Relaxed structures: I4/mmm CaO2(001) on P4mm BaTiO3(100)

8 cells of CaO2(001) on 5 of BaTiO3(100), with [1-10] along [02-1]; the film is strained by −2.5% and −4.0% in the plane and +3.3% along its normal. The learned potential PET-MAD placed the film on the substrate, for up to three pairs of terminations. DFT then relaxed up to 6 Å on each side of the interface, with the rest of the substrate held and the rest of the film rigid, and the same atoms of each slab alone.

The interface (25 Ba, 48 Ca, 171 O and 25 Ti atoms), relaxed in r2SCAN+rVV10:
269
Lattice="-7.9523 4.0379 0 -3.9762 -8.0758 0 0 0 53.76" pbc="T T F"
O -3.88 -6.147 7.251
O -9.894 -4.188 7.273
O -5.917 -4.189 7.273
O -7.856 -2.109 7.251
O -3.88 -2.109 7.251
O -9.893 -0.151 7.273
O -5.917 -0.151 7.273
O -1.941 -0.151 7.273
O -7.856 1.929 7.251
O -3.88 1.929 7.251
Ti -6.04 -5.98 7.383
Ti -10.016 -1.942 7.383
Ti -6.04 -1.942 7.383
Ti -2.064 -1.942 7.383
Ti -6.04 2.096 7.383
Ba -7.971 -4.029 9.184
Ba -3.995 -4.029 9.184
Ba -7.971 0.009 9.184
Ba -3.995 0.009 9.184
Ba -0.019 0.009 9.184
O -5.942 -6.109 9.263
O -9.918 -2.072 9.263
O -5.942 -2.072 9.263
O -1.966 -2.072 9.263
O -5.942 1.966 9.263
O -3.928 -6.114 11.251
Ti -6.033 -5.975 11.268
O -9.921 -4.141 11.253
O -5.945 -4.141 11.253
O -7.904 -2.076 11.251
O -3.928 -2.076 11.251
Ti -10.009 -1.937 11.268
Ti -6.033 -1.937 11.268
Ti -2.057 -1.937 11.268
O -9.921 -0.103 11.253
O -5.945 -0.103 11.253
O -1.969 -0.103 11.253
O -7.904 1.962 11.251
O -3.928 1.962 11.251
Ti -6.033 2.101 11.268
Ba -3.976 -8.063 13.236
O -5.964 -6.101 13.236
Ba -7.952 -4.025 13.236
Ba -3.976 -4.025 13.236
O -9.94 -2.064 13.236
O -5.964 -2.063 13.236
O -1.988 -2.063 13.236
Ba -7.952 0.013 13.236
Ba -3.976 0.013 13.236
O -5.964 1.974 13.236
O -3.976 -6.101 15.225
Ti -5.964 -5.989 15.225
O -9.94 -4.123 15.225
O -5.964 -4.123 15.225
O -7.952 -2.064 15.225
O -3.976 -2.063 15.225
Ti -9.94 -1.951 15.225
Ti -5.964 -1.951 15.225
Ti -1.988 -1.951 15.225
O -9.94 -0.085 15.225
O -5.964 -0.085 15.225
O -1.988 -0.085 15.225
O -7.952 1.974 15.225
O -3.976 1.974 15.225
Ti -5.964 2.087 15.225
Ba -3.976 -8.063 17.213
O -5.964 -6.101 17.213
Ba -7.952 -4.025 17.213
Ba -3.976 -4.025 17.213
O -9.94 -2.064 17.213
O -5.964 -2.063 17.213
O -1.988 -2.063 17.213
Ba -7.952 0.013 17.213
Ba -3.976 0.013 17.213
O -5.964 1.974 17.213
O -3.976 -6.101 19.201
Ti -5.964 -5.989 19.201
O -9.94 -4.123 19.201
O -5.964 -4.123 19.201
O -7.952 -2.064 19.201
O -3.976 -2.063 19.201
Ti -9.94 -1.951 19.201
Ti -5.964 -1.951 19.201
Ti -1.988 -1.951 19.201
O -9.94 -0.085 19.201
O -5.964 -0.085 19.201
O -1.988 -0.085 19.201
O -7.952 1.974 19.201
O -3.976 1.974 19.201
Ti -5.964 2.087 19.201
O -5.963 -6.095 21.228
Ba -11.918 -4.037 21.169
Ba -7.967 -4.018 21.168
Ba -3.966 -4.015 21.168
O -9.957 -2.064 21.166
O -5.963 -2.08 21.167
O -1.985 -2.051 21.167
Ba -7.955 0.012 21.164
Ba -3.985 -0.002 21.168
O -5.947 1.971 21.167
O -3.998 -6.094 23.23
Ti -5.969 -6.012 23.164
O -9.937 -4.111 23.194
O -5.967 -4.136 23.229
O -7.958 -2.051 23.177
O -3.972 -2.051 23.188
Ti -9.934 -1.952 23.228
Ti -5.981 -1.954 23.224
Ti -1.989 -1.966 23.23
O -9.934 -0.057 23.189
O -5.973 -0.07 23.188
O -1.98 -0.047 23.23
O -7.942 1.976 23.184
O -3.942 1.97 23.231
Ti -5.983 2.062 23.227
Ba -11.907 -4.029 25.077
Ba -7.975 -4.026 25.071
Ba -3.974 -4.008 25.069
O -5.981 -2.07 25.089
O -1.968 -2.063 25.093
O -9.937 -2.045 25.09
Ba -7.958 0.019 25.139
Ba -3.988 -0.01 25.076
O -5.961 1.949 25.091
O -5.959 -6.09 25.369
Ca -5.956 -6.063 27.606
O -3.881 -7.15 27.733
O -8.029 -4.971 27.725
O -4.895 -3.976 27.738
O -3.034 -0.073 27.738
O -1.951 -3.057 27.915
O -8.921 -1.998 27.924
O -5.978 -0.986 27.911
O -6.964 1.992 27.927
Ca -2.979 -5.09 28.724
Ca -9.929 -4.041 28.728
Ca -6.913 -3.03 28.699
Ca -3.965 -2.024 28.672
Ca -1.016 -1.015 28.715
Ca -4.952 1.044 28.725
Ca -7.941 -0.004 28.891
O -4.045 -7.058 29.229
O -7.859 -5.063 29.22
O -4.953 -4.064 29.243
O -2.98 0.019 29.244
O -2.01 -3.06 29.429
O -8.909 -2.055 29.438
O -5.92 -0.987 29.426
O -6.971 2.047 29.441
O -5.954 -6.058 31.292
O -2.97 -5.054 31.293
O -9.929 -4.039 31.292
O -6.947 -3.032 31.292
O -3.965 -2.019 31.291
O -0.984 -1.008 31.293
O -7.941 -0.001 31.305
O -4.959 1.014 31.293
Ca -3.98 -7.062 32.04
Ca -7.926 -5.054 32.043
Ca -4.965 -4.054 32.027
Ca -1.985 -3.027 32.044
Ca -8.937 -2.027 32.05
Ca -5.945 -1.015 32.044
Ca -2.966 0.013 32.029
Ca -6.946 2.024 32.05
O -5.953 -6.058 32.796
O -2.971 -5.049 32.796
O -9.929 -4.04 32.796
O -6.947 -3.03 32.796
O -3.965 -2.021 32.796
O -0.983 -1.011 32.796
O -7.941 -0.002 32.796
O -4.959 1.008 32.796
O -3.965 -7.068 34.706
O -7.941 -5.049 34.706
O -4.959 -4.039 34.706
O -1.977 -3.03 34.706
O -8.935 -2.02 34.706
O -5.953 -1.011 34.706
O -2.97 -0.001 34.706
O -6.947 2.017 34.706
Ca -5.952 -6.058 35.463
Ca -2.97 -5.049 35.463
Ca -9.928 -4.039 35.463
Ca -6.946 -3.03 35.463
Ca -3.964 -2.02 35.463
Ca -0.982 -1.011 35.463
Ca -7.94 -0.001 35.463
Ca -4.958 1.008 35.463
O -3.965 -7.068 36.222
O -7.941 -5.049 36.222
O -4.959 -4.04 36.222
O -1.977 -3.03 36.222
O -8.935 -2.021 36.222
O -5.953 -1.011 36.222
O -2.971 -0.002 36.222
O -6.947 2.017 36.222
O -5.953 -6.058 38.133
O -2.97 -5.049 38.133
O -9.929 -4.039 38.133
O -6.947 -3.03 38.133
O -3.965 -2.02 38.133
O -0.982 -1.011 38.133
O -7.941 -0.001 38.133
O -4.959 1.008 38.133
Ca -3.964 -7.067 38.889
Ca -7.94 -5.049 38.889
Ca -4.958 -4.039 38.889
Ca -1.976 -3.03 38.889
Ca -8.934 -2.02 38.889
Ca -5.952 -1.011 38.889
Ca -2.97 -0.001 38.889
Ca -6.946 2.018 38.889
O -5.953 -6.058 39.648
O -2.971 -5.049 39.648
O -9.929 -4.04 39.648
O -6.947 -3.03 39.648
O -3.965 -2.021 39.648
O -0.983 -1.011 39.648
O -7.941 -0.002 39.648
O -4.959 1.008 39.648
O -3.965 -7.068 41.559
O -7.941 -5.049 41.559
O -4.959 -4.039 41.559
O -1.977 -3.03 41.559
O -8.935 -2.02 41.559
O -5.953 -1.011 41.559
O -2.97 -0.001 41.559
O -6.947 2.017 41.559
Ca -5.954 -6.057 42.299
Ca -2.972 -5.048 42.299
Ca -9.93 -4.038 42.299
Ca -6.948 -3.029 42.299
Ca -3.966 -2.02 42.299
Ca -0.984 -1.01 42.299
Ca -7.942 -0.001 42.299
Ca -4.96 1.009 42.299
O -3.967 -7.064 43.067
O -7.943 -5.046 43.067
O -4.961 -4.036 43.067
O -1.979 -3.027 43.067
O -8.937 -2.017 43.067
O -5.955 -1.008 43.067
O -2.973 0.002 43.067
O -6.949 2.021 43.067
O -5.948 -6.067 45.01
O -2.966 -5.058 45.01
O -9.924 -4.048 45.01
O -6.942 -3.039 45.01
O -3.96 -2.03 45.01
O -0.978 -1.02 45.01
O -7.936 -0.011 45.01
O -4.954 0.999 45.01
Ca -3.959 -7.076 45.712
Ca -7.935 -5.057 45.712
Ca -4.953 -4.048 45.712
Ca -1.971 -3.038 45.712
Ca -8.929 -2.029 45.712
Ca -5.947 -1.019 45.712
Ca -2.965 -0.01 45.712
Ca -6.941 2.009 45.712
O -5.947 -6.068 46.527
O -2.965 -5.058 46.527
O -9.924 -4.049 46.527
O -6.941 -3.04 46.527
O -3.959 -2.03 46.527
O -0.977 -1.021 46.527
O -7.936 -0.011 46.527
O -4.953 0.998 46.527

The strained slab of I4/mmm CaO2(001) alone (48 Ca and 96 O atoms), relaxed in r2SCAN+rVV10:
144
Lattice="-7.9523 4.0379 0 -3.9762 -8.0758 0 0 0 32" pbc="T T F"
O -3.962 -7.07 6.682
O -7.939 -5.051 6.682
O -4.957 -4.042 6.682
O -1.974 -3.032 6.681
O -8.933 -2.023 6.683
O -5.951 -1.013 6.681
O -2.968 -0.003 6.681
O -6.944 2.016 6.681
Ca -5.95 -6.061 7.484
Ca -2.968 -5.051 7.483
Ca -9.927 -4.042 7.486
Ca -6.944 -3.032 7.483
Ca -3.962 -2.023 7.484
Ca -0.98 -1.013 7.481
Ca -7.939 -0.004 7.484
Ca -4.956 1.006 7.481
O -3.962 -7.07 8.193
O -7.938 -5.052 8.193
O -4.956 -4.042 8.193
O -1.974 -3.032 8.192
O -8.932 -2.023 8.193
O -5.95 -1.013 8.192
O -2.968 -0.004 8.191
O -6.944 2.015 8.192
O -5.953 -6.055 10.119
O -2.971 -5.045 10.119
O -9.929 -4.036 10.119
O -6.947 -3.026 10.119
O -3.965 -2.017 10.119
O -0.983 -1.008 10.118
O -7.941 0.002 10.119
O -4.959 1.011 10.118
Ca -3.965 -7.065 10.858
Ca -7.941 -5.046 10.858
Ca -4.959 -4.036 10.859
Ca -1.977 -3.027 10.859
Ca -8.935 -2.017 10.858
Ca -5.953 -1.008 10.859
Ca -2.971 0.002 10.859
Ca -6.947 2.021 10.858
O -5.953 -6.056 11.62
O -2.971 -5.046 11.62
O -9.929 -4.037 11.62
O -6.947 -3.027 11.62
O -3.965 -2.018 11.62
O -0.982 -1.008 11.62
O -7.941 0.001 11.62
O -4.959 1.011 11.62
O -3.964 -7.065 13.531
O -7.94 -5.046 13.531
O -4.958 -4.037 13.531
O -1.976 -3.027 13.531
O -8.934 -2.018 13.531
O -5.952 -1.008 13.531
O -2.97 0.001 13.531
O -6.946 2.02 13.531
Ca -5.952 -6.055 14.287
Ca -2.969 -5.046 14.287
Ca -9.928 -4.036 14.287
Ca -6.946 -3.027 14.287
Ca -3.964 -2.017 14.287
Ca -0.981 -1.008 14.287
Ca -7.94 0.002 14.287
Ca -4.958 1.011 14.287
O -3.965 -7.065 15.046
O -7.941 -5.046 15.046
O -4.959 -4.037 15.046
O -1.976 -3.027 15.046
O -8.935 -2.018 15.046
O -5.953 -1.008 15.046
O -2.971 0.001 15.046
O -6.947 2.02 15.046
O -5.952 -6.056 16.957
O -2.97 -5.046 16.957
O -9.928 -4.037 16.957
O -6.946 -3.027 16.957
O -3.964 -2.018 16.957
O -0.982 -1.008 16.957
O -7.94 0.001 16.957
O -4.958 1.011 16.957
Ca -3.963 -7.065 17.713
Ca -7.94 -5.046 17.713
Ca -4.958 -4.036 17.713
Ca -1.975 -3.027 17.713
Ca -8.934 -2.017 17.713
Ca -5.952 -1.008 17.713
Ca -2.97 0.002 17.713
Ca -6.946 2.021 17.713
O -5.953 -6.056 18.472
O -2.971 -5.046 18.472
O -9.929 -4.037 18.472
O -6.947 -3.027 18.472
O -3.965 -2.018 18.472
O -0.982 -1.008 18.472
O -7.941 0.001 18.472
O -4.959 1.011 18.472
O -3.964 -7.065 20.383
O -7.94 -5.046 20.383
O -4.958 -4.037 20.383
O -1.976 -3.027 20.383
O -8.934 -2.018 20.383
O -5.952 -1.008 20.383
O -2.97 0.001 20.383
O -6.946 2.02 20.383
Ca -5.954 -6.055 21.123
Ca -2.971 -5.045 21.123
Ca -9.93 -4.036 21.123
Ca -6.948 -3.026 21.123
Ca -3.966 -2.017 21.123
Ca -0.983 -1.007 21.123
Ca -7.942 0.002 21.123
Ca -4.96 1.012 21.123
O -3.967 -7.062 21.891
O -7.943 -5.043 21.891
O -4.961 -4.033 21.891
O -1.978 -3.024 21.891
O -8.937 -2.014 21.891
O -5.955 -1.005 21.891
O -2.973 0.005 21.891
O -6.949 2.024 21.891
O -5.947 -6.065 23.834
O -2.965 -5.055 23.834
O -9.924 -4.046 23.834
O -6.941 -3.036 23.834
O -3.959 -2.027 23.834
O -0.977 -1.017 23.834
O -7.935 -0.008 23.834
O -4.953 1.002 23.834
Ca -3.958 -7.073 24.536
Ca -7.934 -5.054 24.536
Ca -4.952 -4.045 24.536
Ca -1.97 -3.035 24.536
Ca -8.929 -2.026 24.536
Ca -5.946 -1.016 24.536
Ca -2.964 -0.007 24.536
Ca -6.941 2.012 24.536
O -5.947 -6.065 25.351
O -2.965 -5.056 25.351
O -9.923 -4.046 25.351
O -6.941 -3.037 25.351
O -3.959 -2.027 25.351
O -0.977 -1.018 25.351
O -7.935 -0.008 25.351
O -4.953 1.001 25.351

The interface (25 Ba, 48 Ca, 171 O and 25 Ti atoms), relaxed in r2SCAN+rVV10:
269
Lattice="-7.9523 4.0379 0 -3.9762 -8.0758 0 0 0 53.76" pbc="T T F"
Ba -3.967 -8.055 7.396
O -5.971 -6.108 7.351
Ba -7.943 -4.018 7.396
Ba -3.967 -4.018 7.396
O -9.947 -2.07 7.351
O -5.971 -2.07 7.351
O -1.995 -2.07 7.351
Ba -7.943 0.02 7.396
Ba -3.966 0.02 7.396
O -5.971 1.968 7.351
Ti -5.949 -6.001 9.244
Ti -9.925 -1.964 9.244
Ti -5.949 -1.964 9.244
Ti -1.972 -1.964 9.244
Ti -5.949 2.074 9.244
O -3.985 -6.096 9.262
O -9.943 -4.107 9.254
O -5.966 -4.107 9.254
O -7.961 -2.058 9.262
O -3.985 -2.058 9.262
O -9.943 -0.069 9.254
O -5.966 -0.069 9.254
O -1.99 -0.069 9.254
O -7.961 1.98 9.262
O -3.985 1.98 9.262
Ba -3.973 -8.062 11.302
O -5.966 -6.103 11.291
Ba -7.949 -4.024 11.302
Ba -3.973 -4.024 11.302
O -9.943 -2.065 11.291
O -5.966 -2.065 11.291
O -1.99 -2.065 11.291
Ba -7.949 0.014 11.302
Ba -3.973 0.014 11.302
O -5.966 1.973 11.291
O -3.976 -6.101 13.262
Ti -5.964 -5.989 13.262
O -9.94 -4.123 13.262
O -5.964 -4.123 13.262
O -7.952 -2.064 13.262
O -3.976 -2.063 13.262
Ti -9.94 -1.951 13.262
Ti -5.964 -1.951 13.262
Ti -1.988 -1.951 13.262
O -9.94 -0.085 13.262
O -5.964 -0.085 13.262
O -1.988 -0.085 13.262
O -7.952 1.974 13.262
O -3.976 1.974 13.262
Ti -5.964 2.087 13.262
Ba -3.976 -8.063 15.25
O -5.964 -6.101 15.25
Ba -7.952 -4.025 15.25
Ba -3.976 -4.025 15.25
O -9.94 -2.064 15.25
O -5.964 -2.063 15.25
O -1.988 -2.063 15.25
Ba -7.952 0.013 15.25
Ba -3.976 0.013 15.25
O -5.964 1.974 15.25
O -3.976 -6.101 17.238
Ti -5.964 -5.989 17.238
O -9.94 -4.123 17.238
O -5.964 -4.123 17.238
O -7.952 -2.064 17.238
O -3.976 -2.063 17.238
Ti -9.94 -1.951 17.238
Ti -5.964 -1.951 17.238
Ti -1.988 -1.951 17.238
O -9.94 -0.085 17.238
O -5.964 -0.085 17.238
O -1.988 -0.085 17.238
O -7.952 1.974 17.238
O -3.976 1.974 17.238
Ti -5.964 2.087 17.238
Ba -3.976 -8.063 19.226
O -5.964 -6.101 19.226
Ba -7.952 -4.025 19.226
Ba -3.976 -4.025 19.226
O -9.94 -2.064 19.226
O -5.964 -2.063 19.226
O -1.988 -2.063 19.226
Ba -7.952 0.013 19.226
Ba -3.976 0.013 19.226
O -5.964 1.974 19.226
O -4.006 -6.106 21.215
Ti -5.895 -5.973 21.212
O -9.957 -4.13 21.221
O -5.979 -4.129 21.205
O -7.994 -2.077 21.207
O -4.03 -2.075 21.215
Ti -9.875 -1.939 21.181
Ti -5.913 -1.946 21.171
Ti -1.919 -1.942 21.221
O -9.951 -0.101 21.214
O -5.99 -0.108 21.206
O -1.999 -0.091 21.217
O -7.991 1.967 21.203
O -4.019 1.972 21.218
Ti -5.913 2.105 21.223
O -5.961 -6.065 23.205
O -9.942 -2.071 23.206
O -6.016 -2.076 23.206
O -1.993 -2.082 23.187
Ba -3.969 0.013 23.177
O -6.025 1.951 23.203
Ba -7.925 -4.06 23.274
Ba -11.909 -4.046 23.272
Ba -3.955 -4.025 23.268
Ba -7.93 0.04 23.294
Ti -5.852 -6.029 25.143
Ti -5.927 -1.965 25.053
O -4.071 -2.045 25.136
Ti -9.855 -1.938 25.053
O -2.085 -0.099 25.098
O -4.035 1.879 25.093
O -4.027 -6.16 25.186
O -9.933 -4.155 25.176
O -8.005 -2.091 25.207
Ti -1.954 -1.927 25.156
O -9.989 -0.146 25.161
Ti -5.862 2.129 25.17
O -5.987 -4.153 25.325
O -5.948 -0.17 25.275
O -8.057 1.971 25.298
Ca -3.96 0.021 26.86
O -6.178 -6.414 27.125
O -2.268 -1.891 27.135
O -5.817 1.857 27.151
Ca -5.993 -4.106 27.672
O -5.051 -1.993 27.776
Ca -8.018 1.954 27.797
O -8.919 -0.211 27.962
O -3.939 -5.071 28.106
O -8.047 -3.098 28.054
O -11.01 -3.926 28.173
O -5.874 0.842 28.194
O -7.039 -6.114 28.275
O -2.172 -0.975 28.273
Ca -6.963 -1.096 28.818
Ca -9.029 -5.096 28.927
Ca -3.096 -3.055 28.875
Ca -9.956 -2.001 28.86
Ca -5.033 -7.127 28.95
O -5.253 -2.473 29.196
O -8.853 0.218 29.405
O -7.258 3.491 29.505
O -3.976 -5.18 29.595
O -8.098 -3.097 29.551
O -5.132 -7.203 31.347
O -8.983 -5.248 31.344
O -6.055 -4.186 31.338
O -3.02 -3.053 31.34
O -10.011 -2.141 31.34
O -6.99 -1.05 31.336
O -4.029 -0.07 31.331
O -8.024 1.906 31.345
Ca -11.017 -4.167 31.931
Ca -5.043 -2.123 31.932
Ca -4.054 -5.133 31.998
Ca -8.001 -3.135 32.001
Ca -9.005 -0.091 31.953
Ca -7.023 -6.155 32.291
Ca -2.054 -1.121 32.303
Ca -6.041 0.903 32.297
O -5.038 -7.169 32.84
O -9.014 -5.15 32.84
O -6.032 -4.14 32.84
O -3.05 -3.131 32.84
O -10.008 -2.121 32.84
O -7.026 -1.112 32.84
O -4.044 -0.102 32.84
O -8.02 1.917 32.84
O -7.025 -6.159 34.751
O -4.043 -5.15 34.751
O -11.002 -4.14 34.751
O -8.02 -3.131 34.751
O -5.037 -2.121 34.751
O -2.055 -1.112 34.751
O -9.014 -0.102 34.751
O -6.031 0.907 34.751
Ca -5.037 -7.168 35.507
Ca -9.013 -5.149 35.507
Ca -6.031 -4.14 35.507
Ca -3.049 -3.13 35.507
Ca -10.007 -2.121 35.507
Ca -7.025 -1.111 35.507
Ca -4.043 -0.102 35.507
Ca -8.019 1.917 35.507
O -7.026 -6.159 36.266
O -4.044 -5.15 36.266
O -11.002 -4.14 36.266
O -8.02 -3.131 36.266
O -5.038 -2.121 36.266
O -2.056 -1.112 36.266
O -9.014 -0.102 36.266
O -6.032 0.907 36.266
O -5.037 -7.169 38.177
O -9.014 -5.15 38.177
O -6.031 -4.14 38.177
O -3.049 -3.131 38.177
O -10.008 -2.121 38.177
O -7.025 -1.112 38.177
O -4.043 -0.102 38.177
O -8.02 1.917 38.177
Ca -7.025 -6.159 38.933
Ca -4.043 -5.149 38.933
Ca -11.001 -4.14 38.933
Ca -8.019 -3.13 38.933
Ca -5.037 -2.121 38.933
Ca -2.055 -1.111 38.933
Ca -9.013 -0.102 38.933
Ca -6.031 0.908 38.933
O -5.038 -7.169 39.692
O -9.014 -5.15 39.692
O -6.032 -4.14 39.692
O -3.05 -3.131 39.692
O -10.008 -2.121 39.692
O -7.026 -1.112 39.692
O -4.044 -0.102 39.692
O -8.02 1.917 39.692
O -7.025 -6.159 41.603
O -4.043 -5.15 41.603
O -11.002 -4.14 41.603
O -8.02 -3.131 41.603
O -5.037 -2.121 41.603
O -2.055 -1.112 41.603
O -9.014 -0.102 41.603
O -6.031 0.907 41.603
Ca -5.039 -7.168 42.344
Ca -9.015 -5.149 42.344
Ca -6.033 -4.139 42.344
Ca -3.051 -3.13 42.344
Ca -10.009 -2.12 42.344
Ca -7.027 -1.111 42.344
Ca -4.045 -0.101 42.344
Ca -8.021 1.918 42.344
O -7.028 -6.156 43.112
O -4.046 -5.146 43.112
O -11.004 -4.137 43.112
O -8.022 -3.127 43.112
O -5.04 -2.118 43.112
O -2.058 -1.108 43.112
O -9.016 -0.099 43.112
O -6.034 0.91 43.112
O -5.033 -7.178 45.054
O -9.009 -5.159 45.054
O -6.027 -4.149 45.054
O -3.045 -3.14 45.054
O -10.003 -2.13 45.054
O -7.021 -1.121 45.054
O -4.039 -0.111 45.054
O -8.015 1.908 45.054
Ca -7.02 -6.167 45.756
Ca -4.038 -5.158 45.756
Ca -10.996 -4.149 45.756
Ca -8.014 -3.139 45.756
Ca -5.032 -2.13 45.756
Ca -2.05 -1.12 45.756
Ca -9.008 -0.111 45.756
Ca -6.026 0.899 45.756
O -5.032 -7.178 46.571
O -9.008 -5.159 46.571
O -6.026 -4.15 46.571
O -3.044 -3.14 46.571
O -10.002 -2.131 46.571
O -7.02 -1.121 46.571
O -4.038 -0.112 46.571
O -8.014 1.907 46.571
